Relaxed structures from a DFT study of the asymmetric 34.3° tilt grain boundary about [110], (-6 6 5)/(1 -1 -3) in CsCl-type NiAl

They can include metastable forms and reference structures, such as a clean host or a free molecule. Learned potentials proposed many of the starting structures, and made any amorphous part.

A form of the boundary (173 Al and 173 Ni atoms), relaxed in r2SCAN:
346
Lattice="4.05 0 -0.0004 2.025 20.0461 -0.0002 -2.0089 -2.6691 50.7853" pbc="T T T"
Al 2.025 0 0
Ni 4.05 8.275 0.163
Al 2.025 16.522 0.261
Ni 2.025 4.771 0.463
Al 4.05 13.009 0.557
Ni 4.05 1.251 0.734
Al 2.025 9.511 0.879
Ni 4.05 17.766 0.996
Al 4.05 6.01 1.192
Ni 2.025 14.247 1.279
Al 2.025 2.495 1.468
Ni 4.05 10.744 1.6
Al 2.025 19.018 1.724
Ni 2.025 7.248 1.917
Al 4.05 15.494 1.999
Ni 4.05 3.74 2.203
Al 2.025 11.987 2.308
Ni 2.025 0.218 2.464
Al 4.05 8.488 2.634
Ni 2.025 16.74 2.721
Al 2.025 4.982 2.931
Ni 4.05 13.23 3.028
Al 4.05 1.464 3.196
Ni 2.025 9.73 3.362
Al 4.051 17.987 3.451
Ni 4.05 6.225 3.67
Al 2.025 14.471 3.747
Ni 2.025 2.707 3.934
Al 4.05 10.969 4.074
Ni 2.026 19.231 4.184
Al 2.025 7.469 4.389
Ni 4.05 15.717 4.454
Al 4.051 3.955 4.664
Ni 2.026 12.21 4.769
Al 2.026 0.434 4.92
Ni 4.05 8.713 5.107
Al 2.026 16.95 5.179
Ni 2.025 5.204 5.405
Al 4.051 13.443 5.502
Ni 0.001 1.683 5.666
Al 2.026 9.948 5.846
Ni 4.051 18.195 5.906
Al 4.051 6.449 6.148
Ni 2.026 14.679 6.213
Al 2.026 2.928 6.401
Ni 4.051 11.179 6.55
Al 2.026 19.45 6.631
Ni 2.026 7.685 6.859
Al 4.051 15.918 6.914
Ni 4.051 4.178 7.117
Al 2.026 12.412 7.229
Ni 2.026 0.651 7.373
Al 4.051 8.926 7.578
Ni 2.027 17.17 7.625
Al 2.026 5.421 7.876
Ni 4.052 13.634 7.999
Al 0.001 1.904 8.157
Ni 2.027 10.178 8.373
Al 4.052 18.418 8.366
Ni 4.052 6.657 8.661
Al 2.027 14.914 8.667
Ni 2.027 3.144 8.857
Ni 0.002 -0.388 9.05
Al 4.052 11.393 9.072
Al 2.027 7.906 9.339
Ni 4.052 16.148 9.352
Al 4.052 4.37 9.548
Ni 2.027 12.65 9.647
Al 2.027 0.877 9.823
Ni 4.052 9.119 9.984
Al 2.027 17.397 10.087
Ni 2.027 5.677 10.373
Al 4.052 13.886 10.441
Ni 0.002 2.133 10.776
Ni 4.052 18.61 10.841
Al 2.027 10.405 10.901
Ni 2.027 15.184 11.109
Al 4.052 6.961 11.25
Al 0.002 -0.236 11.441
Al 2.027 3.359 11.354
Ni 2.027 8.087 11.768
Al 4.052 16.345 11.761
Ni 4.051 4.628 11.856
Al 2.027 13.038 12.003
Ni 2.027 1.074 12.216
Ni 4.053 9.406 12.377
Ni 2.027 17.595 12.569
Al 2.027 5.709 12.823
Al 4.052 11.647 12.938
Ni 4.051 14.103 13.009
Al 0.002 2.906 13.45
Al 4.053 18.88 13.412
Ni 0.002 0.498 13.59
Al 2.028 9.812 13.651
Ni 4.051 16.565 13.993
Ni 4.053 5.447 14.207
Ni 2.027 12.384 14.237
Al 2.027 14.998 14.241
Al 4.052 7.905 14.284
Al 2.027 1.319 14.657
Ni 2.027 3.8 14.922
Ni 4.053 10.346 14.965
Ni 2.026 17.328 15.106
Al 2.027 6.217 15.426
Al 4.053 12.935 15.39
Al 0.002 -0.44 15.649
Ni 0.002 2.019 15.828
Ni 2.027 8.642 15.853
Ni 4.053 15.254 15.928
Al 0.002 4.386 16.312
Al 2.028 11.063 16.268
Al 4.052 17.78 16.299
Ni 4.052 6.853 16.596
Ni 2.028 13.532 16.667
Ni 2.026 0.193 16.904
Al 4.052 9.246 17.139
Al 2.028 15.945 17.13
Al 2.027 2.615 17.155
Ni 2.026 5.026 17.606
Ni 4.052 11.677 17.551
Ni 2.027 18.354 17.667
Al 2.027 7.448 17.998
Al 4.053 14.103 18.028
Al 0.002 0.8 18.096
Ni 0.002 3.217 18.462
Ni 2.027 9.873 18.45
Ni 4.052 16.539 18.472
Al 0.002 5.655 18.867
Al 2.028 12.308 18.86
Al 4.053 18.968 18.954
Ni 4.052 8.068 19.31
Ni 2.028 14.729 19.311
Ni 2.027 1.392 19.356
Al 4.053 10.496 19.744
Al 2.027 3.825 19.759
Al 2.028 17.146 19.793
Ni 0.003 -0.465 20.216
Ni 2.028 6.257 20.175
Ni 4.053 12.921 20.19
Al 0.003 1.997 20.641
Al 2.028 8.677 20.617
Al 4.054 15.344 20.637
Ni 0.003 4.437 21.048
Ni 2.029 11.105 21.038
Ni 4.054 17.774 21.107
Al 2.029 0.17 21.509
Al 0.004 6.863 21.483
Al 2.029 13.531 21.49
Ni 2.029 2.606 21.915
Ni 4.054 9.293 21.927
Ni 2.029 15.959 21.951
Al 2.029 5.045 22.349
Al 4.054 11.716 22.354
Al 2.029 18.394 22.383
Ni 0.005 0.785 22.8
Ni 2.03 7.472 22.785
Ni 4.054 14.145 22.804
Al 0.004 3.223 23.217
Al 2.03 9.9 23.221
Al 4.055 16.571 23.248
Ni 2.03 -1.031 23.673
Ni 0.005 5.652 23.656
Ni 2.03 12.323 23.658
Al 2.03 1.405 24.087
Al 0.005 8.079 24.089
Al 2.03 14.749 24.106
Ni 2.03 3.835 24.513
Ni 4.055 10.506 24.526
Ni 2.03 17.187 24.544
Al 0.006 -0.42 24.959
Al 2.03 6.262 24.956
Al 4.056 12.931 24.964
Ni 0.006 2.021 25.386
Ni 2.031 8.689 25.393
Ni 4.056 15.356 25.399
Al 0.006 4.446 25.821
Al 2.031 11.115 25.829
Al 4.056 17.797 25.826
Ni 2.031 0.19 26.242
Ni 0.006 6.871 26.259
Ni 2.031 13.542 26.272
Al 2.031 2.628 26.679
Al 4.056 9.298 26.696
Al 2.031 15.972 26.698
Ni 2.031 5.054 27.127
Ni 4.056 11.725 27.129
Ni 2.031 18.408 27.112
Al 0.007 0.806 27.537
Al 2.031 7.477 27.564
Al 4.057 14.154 27.569
Ni 0.007 3.232 27.981
Ni 2.032 9.905 28
Ni 4.057 16.592 27.986
Al 2.032 -1.017 28.402
Al 0.007 5.661 28.431
Al 2.032 12.332 28.436
Ni 2.032 1.418 28.835
Ni 0.007 8.084 28.859
Ni 2.032 14.771 28.87
Al 2.032 3.846 29.295
Al 4.057 10.514 29.302
Al 2.032 17.207 29.276
Ni 0.007 -0.397 29.678
Ni 2.033 6.272 29.747
Ni 4.058 12.94 29.737
Al 0.008 2.033 30.149
Al 4.058 15.38 30.144
Al 2.033 8.7 30.168
Ni 0.008 4.456 30.595
Ni 2.033 11.12 30.61
Ni 4.058 17.842 30.569
Al 2.033 0.231 30.992
Al 0.008 6.881 31.041
Al 2.034 13.552 31.026
Ni 2.034 15.985 31.429
Ni 2.033 2.648 31.474
Ni 0.009 9.309 31.476
Al 0.009 -1.591 31.831
Al 2.033 5.069 31.925
Al 4.059 11.722 31.918
Ni 0.009 0.838 32.313
Ni 2.034 7.504 32.335
Ni 4.06 14.16 32.324
Al 4.059 16.577 32.689
Al 0.008 3.274 32.757
Al 2.034 9.929 32.787
Ni 2.034 -0.977 33.118
Ni 0.009 5.7 33.234
Ni 2.035 12.351 33.179
Al 0.009 8.131 33.646
Al 2.034 14.762 33.63
Al 2.034 1.432 33.655
Ni 2.035 17.184 33.882
Ni 2.034 3.845 34.118
Ni 0.009 10.524 34.189
Al 0.01 -0.403 34.486
Al 2.034 6.314 34.517
Al 4.059 12.991 34.473
Ni 0.008 2.123 34.857
Ni 2.034 8.735 34.932
Ni 4.059 15.358 34.957
Al 4.06 17.817 35.136
Al 0.009 4.442 35.396
Al 2.034 11.16 35.359
Ni 2.035 0.049 35.679
Ni 0.008 7.031 35.821
Ni 2.034 13.577 35.863
Al 2.034 16.058 36.128
Al 2.035 2.379 36.544
Ni 2.034 4.993 36.548
Al 0.009 9.472 36.501
Ni 0.009 11.93 36.578
Ni 0.01 0.812 36.792
Al 2.033 7.565 37.134
Ni 4.059 16.879 37.195
Al 4.059 14.471 37.336
Al 0.008 -1.503 37.373
Ni 0.01 3.274 37.776
Al 0.009 5.73 37.847
Al 2.034 11.668 37.963
Ni 2.034 -0.218 38.216
Ni 0.009 7.971 38.408
Ni 2.034 16.303 38.569
Al 2.034 4.339 38.782
Ni 0.01 12.749 38.929
Al 0.009 1.032 39.024
Ni 2.034 9.29 39.017
Al 4.059 17.613 39.345
Al 2.034 14.018 39.431
Al 0.009 10.416 39.535
Ni 2.034 2.193 39.677
Ni 0.009 -1.233 39.944
Al 2.034 6.972 39.884
Ni 4.059 15.244 40.009
Al 0.009 3.491 40.344
Ni 2.034 11.7 40.412
Al 2.034 -0.02 40.698
Ni 0.009 8.258 40.801
Al 2.034 16.5 40.962
Ni 2.034 4.728 41.138
Al 0.009 13.007 41.237
Ni 0.01 1.229 41.433
Al 2.035 9.471 41.447
Al 0.01 5.984 41.713
Ni 4.059 17.765 41.735
Ni 2.034 14.233 41.928
Al 2.035 2.463 42.118
Ni 0.009 10.72 42.124
Al 0.01 -1.041 42.42
Ni 2.035 7.199 42.412
Al 4.06 15.473 42.628
Ni 0.009 3.743 42.786
Al 2.035 11.956 42.91
Ni 2.035 0.207 43.16
Al 0.01 8.451 43.207
Ni 2.035 16.726 43.412
Al 2.035 4.965 43.556
Ni 0.01 13.199 43.668
Al 0.01 1.459 43.871
Ni 2.035 9.692 43.926
Al 2.035 -2.073 44.155
Ni 0.01 6.198 44.235
Al 2.035 14.449 44.384
Ni 2.035 2.698 44.572
Al 0.011 10.928 44.637
Ni 0.01 -0.818 44.879
Al 2.035 7.429 44.939
Ni 4.06 15.694 45.119
Al 0.01 3.934 45.284
Ni 2.036 12.173 45.38
Al 2.035 0.427 45.606
Ni 0.011 8.664 45.678
Al 2.035 16.943 45.865
Ni 2.036 5.167 46.016
Al 0.01 13.422 46.121
Ni 0.011 1.66 46.331
Al 2.036 9.908 46.396
Ni 2.035 -1.854 46.601
Al 0.011 6.408 46.711
Ni 2.036 14.67 46.851
Al 2.036 2.906 47.038
Ni 0.011 11.152 47.115
Al 0.011 -0.61 47.334
Ni 2.036 7.647 47.423
Al 0.011 15.913 47.589
Ni 0.011 4.147 47.757
Al 2.036 12.395 47.854
Ni 2.036 0.637 48.064
Al 0.011 8.889 48.151
Ni 2.036 17.159 48.322
Al 2.036 5.39 48.477
Ni 0.011 13.637 48.582
Al 0.011 1.883 48.786
Ni 2.036 10.129 48.868
Al 2.036 -1.641 49.061
Ni 0.011 6.633 49.186
Al 2.036 14.882 49.317
Ni 2.036 3.13 49.506
Al 0.011 11.367 49.594
Ni 0.011 -0.389 49.789
Al 2.036 7.866 49.906
Ni 0.011 16.126 50.051
Al 0.011 4.368 50.228
Ni 2.036 12.606 50.322
Al 2.036 0.855 50.524
Ni 0.011 9.102 50.623

A form of the boundary (172 Al and 172 Ni atoms), relaxed in r2SCAN:
344
Lattice="4.05 0 -0.0003 2.025 20.0461 -0.0097 0.016 5.5052 50.6551" pbc="T T T"
Al 0 0 0
Ni 2.026 8.264 0.143
Al 4.049 16.537 0.285
Ni 4.051 4.75 0.436
Al 2.025 13.025 0.581
Ni 2.025 1.25 0.731
Al 4.05 9.504 0.865
Ni 2.024 17.78 1.013
Al 2.026 5.987 1.157
Ni 4.05 14.264 1.308
Al 4.05 2.484 1.466
Ni 2.025 10.741 1.594
Al 4.05 19.028 1.745
Ni 4.051 7.222 1.877
Al 2.025 15.514 2.028
Ni 2.026 3.723 2.195
Al 4.05 11.994 2.311
Ni 2.024 20.267 2.479
Al 2.026 8.47 2.596
Ni 4.05 16.763 2.755
Al 4.051 4.955 2.906
Ni 2.025 13.241 3.04
Al 2.025 1.459 3.213
Ni 4.051 9.722 3.323
Al 2.025 18.001 3.488
Ni 2.026 6.192 3.624
Al 4.05 14.492 3.767
Ni 4.05 2.7 3.956
Al 2.026 10.966 4.052
Ni 4.049 19.235 4.228
Al 4.051 7.442 4.322
Ni 2.025 15.736 4.492
Al 2.025 3.935 4.676
Ni 4.05 12.222 4.758
Ni 2.026 8.687 5.04
Al 2.025 20.481 4.954
Al 4.05 16.967 5.227
Ni 4.05 5.179 5.373
Al 2.026 13.456 5.5
Ni 2.025 1.677 5.702
Al 4.051 9.94 5.781
Ni 2.025 18.211 5.969
Al 2.025 6.411 6.101
Ni 4.051 14.688 6.234
Al 4.05 2.92 6.447
Ni 2.026 11.184 6.512
Ni 4.051 7.652 6.735
Al 4.05 19.452 6.703
Al 2.026 15.935 6.951
Ni 2.025 4.163 7.164
Al 4.051 12.419 7.209
Ni 2.026 20.686 7.416
Al 2.026 8.903 7.481
Ni 4.051 17.185 7.687
Al 4.05 5.387 7.854
Ni 2.026 13.645 7.983
Al 2.025 1.904 8.185
Ni 4.051 10.167 8.262
Al 2.026 18.42 8.476
Ni 2.026 6.622 8.605
Al 4.051 14.918 8.696
Ni 4.051 3.145 8.973
Al 2.026 11.392 8.999
Al 4.051 7.866 9.123
Ni 4.051 19.666 9.166
Ni 2.027 16.124 9.378
Ni 4.052 12.661 9.638
Al 2.026 4.404 9.666
Ni 2.026 9.089 9.915
Al 2.026 20.898 9.858
Al 4.051 17.382 10.151
Ni 4.05 5.687 10.296
Al 2.027 13.814 10.455
Ni 2.026 2.167 10.691
Al 4.051 10.469 10.688
Ni 2.027 18.65 11.097
Al 2.026 6.847 11.226
Ni 4.052 15.005 11.202
Ni 4.051 8.24 11.39
Al 4.051 3.476 11.537
Al 4.052 19.887 11.662
Al 2.027 16.278 11.762
Ni 2.026 4.553 12.143
Al 4.051 12.703 12.08
Ni 2.026 21.167 12.172
Al 2.027 9.524 12.298
Ni 4.052 17.603 12.543
Ni 4.052 5.947 12.739
Ni 2.027 14.114 12.926
Al 2.027 2.181 13.157
Ni 4.052 10.516 13.355
Al 4.052 8.126 13.648
Al 4.053 15.37 13.754
Al 2.027 19.431 13.767
Ni 2.027 17.019 13.919
Al 2.027 6.227 14.061
Ni 4.051 13.056 14.295
Al 2.027 11.603 14.448
Ni 4.052 1.883 14.553
Al 4.052 4.309 14.554
Ni 2.027 9.159 14.637
Al 4.052 17.851 14.992
Ni 4.052 20.315 15.276
Ni 4.053 6.612 15.412
Ni 2.026 13.816 15.455
Al 2.027 2.68 15.774
Al 4.052 9.451 15.864
Al 2.027 16.098 15.99
Ni 2.027 18.553 16.158
Ni 2.027 5.08 16.26
Ni 4.052 11.786 16.296
Al 2.028 7.556 16.581
Al 4.051 14.275 16.641
Al 2.026 20.911 16.678
Ni 4.052 3.333 16.94
Ni 2.027 10.035 17.099
Ni 4.052 16.728 17.25
Al 2.027 12.446 17.488
Al 4.052 19.145 17.508
Al 4.052 5.699 17.575
Ni 4.053 8.129 17.939
Ni 2.027 14.851 18.019
Ni 4.051 21.557 17.97
Al 2.027 3.916 18.39
Al 4.052 10.6 18.408
Al 2.027 17.336 18.445
Ni 2.027 6.359 18.832
Ni 4.052 13.042 18.835
Ni 2.027 19.744 18.828
Al 4.052 2.135 19.24
Al 2.028 8.785 19.236
Al 4.053 15.461 19.307
Ni 4.052 4.545 19.723
Ni 2.028 11.216 19.669
Ni 4.053 17.922 19.71
Al 4.053 6.976 20.135
Al 2.028 13.639 20.148
Al 4.053 20.352 20.127
Ni 2.028 2.735 20.56
Ni 4.053 9.399 20.561
Ni 2.029 16.073 20.571
Al 2.028 5.159 21.002
Al 4.054 11.831 20.995
Al 2.029 18.526 21.006
Ni 2.029 7.592 21.421
Ni 2.029 20.959 21.425
Ni 4.054 14.263 21.46
Al 4.054 3.336 21.867
Al 2.029 10.018 21.854
Al 4.055 16.701 21.872
Ni 4.054 5.774 22.307
Ni 2.029 12.444 22.299
Ni 4.055 19.132 22.289
Al 4.055 8.203 22.728
Al 2.03 14.881 22.742
Al 4.055 21.565 22.727
Ni 2.03 3.949 23.165
Ni 4.055 10.636 23.164
Ni 2.03 17.314 23.168
Al 2.03 6.383 23.594
Al 4.055 13.061 23.603
Al 2.03 19.746 23.594
Ni 2.031 8.813 24.028
Ni 4.055 15.499 24.039
Ni 2.03 22.173 24.033
Al 4.055 4.558 24.462
Al 2.031 11.241 24.462
Al 4.056 17.93 24.464
Ni 4.056 6.984 24.89
Ni 2.03 13.675 24.901
Ni 4.056 20.36 24.901
Al 4.056 9.418 25.323
Al 2.031 16.109 25.335
Al 4.056 22.787 25.319
Ni 2.031 5.167 25.757
Ni 4.057 11.852 25.757
Ni 2.032 18.543 25.767
Al 2.032 7.597 26.193
Al 4.057 14.286 26.196
Al 2.032 20.969 26.196
Ni 4.057 3.354 26.624
Ni 2.032 10.028 26.619
Ni 4.057 16.714 26.63
Al 4.057 5.781 27.063
Al 2.032 12.466 27.055
Al 4.057 19.144 27.064
Ni 4.057 8.213 27.49
Ni 2.032 14.891 27.494
Ni 4.058 21.578 27.493
Al 2.033 3.963 27.93
Al 4.058 10.646 27.915
Al 2.033 17.324 27.93
Ni 2.033 6.395 28.369
Ni 4.058 13.083 28.358
Ni 2.033 19.753 28.35
Al 2.033 8.826 28.785
Al 4.058 15.509 28.803
Al 2.033 22.191 28.79
Ni 4.059 4.569 29.233
Ni 2.034 11.264 29.198
Ni 4.059 17.935 29.237
Al 4.059 7.001 29.652
Al 2.034 13.696 29.663
Al 4.059 20.368 29.656
Ni 4.058 9.454 30.087
Ni 2.035 16.128 30.097
Ni 4.059 22.792 30.098
Al 2.035 5.175 30.531
Al 4.06 11.888 30.51
Al 2.035 18.551 30.523
Ni 2.035 7.605 30.948
Ni 2.036 20.982 30.935
Ni 4.06 14.311 30.988
Al 2.035 10.066 31.351
Al 4.06 16.743 31.421
Al 2.035 23.392 31.418
Ni 4.061 5.783 31.829
Ni 2.035 12.485 31.823
Ni 4.06 19.168 31.826
Al 4.06 8.191 32.213
Al 2.035 14.927 32.25
Al 4.06 21.611 32.268
Ni 4.061 10.677 32.639
Ni 2.037 3.97 32.688
Ni 2.035 17.398 32.719
Al 2.036 19.828 33.083
Al 2.035 6.382 33.15
Al 4.06 13.081 33.169
Ni 2.035 8.799 33.408
Ni 4.06 15.492 33.558
Ni 2.036 22.194 33.718
Al 4.061 4.616 33.979
Al 2.036 11.252 34.017
Al 4.06 17.971 34.076
Ni 2.035 13.741 34.362
Ni 4.06 20.447 34.397
Ni 4.061 6.974 34.5
Al 4.06 9.429 34.668
Al 2.035 16.076 34.794
Al 4.061 22.847 34.884
Ni 4.062 11.711 35.203
Ni 2.035 18.915 35.246
Ni 2.036 5.212 35.382
Al 2.036 7.676 35.665
Ni 4.061 16.368 36.021
Al 2.036 21.218 36.104
Ni 2.035 23.644 36.105
Al 4.061 13.924 36.21
Ni 2.037 12.471 36.362
Al 4.06 19.3 36.597
Ni 4.061 8.508 36.738
Al 4.06 6.096 36.891
Al 2.035 10.157 36.904
Al 2.035 17.401 37.01
Ni 2.036 15.011 37.303
Al 4.061 23.346 37.5
Ni 4.06 11.413 37.732
Ni 2.036 19.58 37.918
Ni 2.036 7.924 38.115
Al 4.061 16.003 38.359
Ni 4.061 4.36 38.486
Ni 4.062 20.974 38.515
Al 2.036 12.825 38.578
Al 4.061 9.249 38.896
Al 2.036 5.64 38.995
Al 2.037 22.051 39.121
Ni 2.037 17.288 39.267
Al 4.062 18.68 39.432
Ni 2.036 10.522 39.455
Ni 4.06 6.877 39.56
Al 2.037 15.058 39.97
Ni 4.061 23.36 39.967
Al 4.061 11.713 40.203
Ni 2.037 19.84 40.362
Al 2.036 8.145 40.507
Ni 4.061 16.438 40.743
Al 4.061 4.629 40.8
Ni 2.036 12.866 41.019
Al 4.062 21.123 40.992
Ni 4.061 9.403 41.28
Ni 2.036 5.861 41.492
Al 2.037 17.661 41.534
Al 4.061 14.135 41.659
Ni 2.036 22.382 41.684
Al 2.036 10.61 41.962
Ni 4.062 18.905 42.053
Al 4.062 7.107 42.181
Ni 2.036 15.36 42.396
Al 4.062 23.623 42.473
Ni 4.061 11.882 42.674
Al 2.037 20.14 42.804
Ni 2.036 8.342 42.971
Ni 4.062 4.841 43.242
Al 4.062 16.624 43.177
Al 2.036 13.108 43.449
Ni 4.062 21.364 43.494
Al 4.061 9.592 43.707
Ni 2.037 17.876 43.922
Al 2.037 6.075 43.954
Ni 4.061 14.343 44.146
Al 2.038 22.607 44.211
Ni 2.036 10.839 44.424
Al 4.062 19.116 44.557
Ni 4.062 7.316 44.689
Al 2.037 15.587 44.877
Ni 4.063 23.85 44.955
Al 4.062 12.071 45.158
Ni 2.037 20.348 45.285
Al 2.037 8.56 45.431
Ni 4.062 16.84 45.618
Al 4.062 5.046 45.704
Ni 2.037 13.305 45.899
Al 4.062 21.592 45.982
Ni 4.062 9.792 46.166
Al 2.037 18.085 46.336
Ni 2.038 6.292 46.43
Al 4.062 14.561 46.606
Ni 2.038 22.827 46.701
Al 2.037 11.036 46.891
Ni 4.062 19.335 47.033
Al 4.063 7.526 47.169
Ni 2.036 15.806 47.335
Al 4.063 24.069 47.444
Ni 4.062 12.286 47.617
Al 2.037 20.572 47.752
Ni 2.038 8.764 47.903
Al 4.062 17.057 48.062
Ni 4.063 5.26 48.179
Al 2.037 13.533 48.347
Ni 4.062 21.804 48.463
Al 4.063 10.013 48.629
Ni 2.036 18.305 48.781
Al 2.038 6.499 48.913
Ni 4.062 14.786 49.063
Al 2.037 23.044 49.192
Ni 2.038 11.263 49.35
Al 4.062 19.541 49.501
Ni 4.063 7.747 49.644
Al 2.037 16.023 49.793
Ni 4.062 24.278 49.927
Al 4.063 12.502 50.076
Ni 2.037 20.777 50.221
Al 2.038 8.99 50.373
Ni 4.062 17.263 50.515
